Relaxed crystal structures

TmAlO3 (Pnma), relaxed in r2SCAN:
{"group": "Pnma", "cell": {"a": 5.321, "b": 7.302, "c": 5.099}, "sites": [["Tm", "4c", 0.062, 0.25, 0.4845], ["Al", "4a", 0, 0, 0], ["O", "4c", 0.4721, 0.25, 0.595], ["O", "8d", 0.2014, 0.5495, 0.7003]]}

LuAlO3 (P21/m), relaxed in r2SCAN:
{"group": "P2_1/m", "cell": {"a": 5.069, "b": 5.541, "c": 7.882, "beta": 97.37}, "sites": [["Lu", "2e", 0.048, 0.25, 0.6383], ["Lu", "2e", 0.4933, 0.25, 0.3601], ["Al", "2a", 0, 0, 0], ["Al", "2e", 0.5042, 0.25, 0.9835], ["O", "2e", 0.2019, 0.25, 0.1167], ["O", "2e", 0.8191, 0.25, 0.8754], ["O", "4f", 0.2463, 0.0007, 0.4823], ["O", "4f", 0.3133, 0.5028, 0.8641]]}
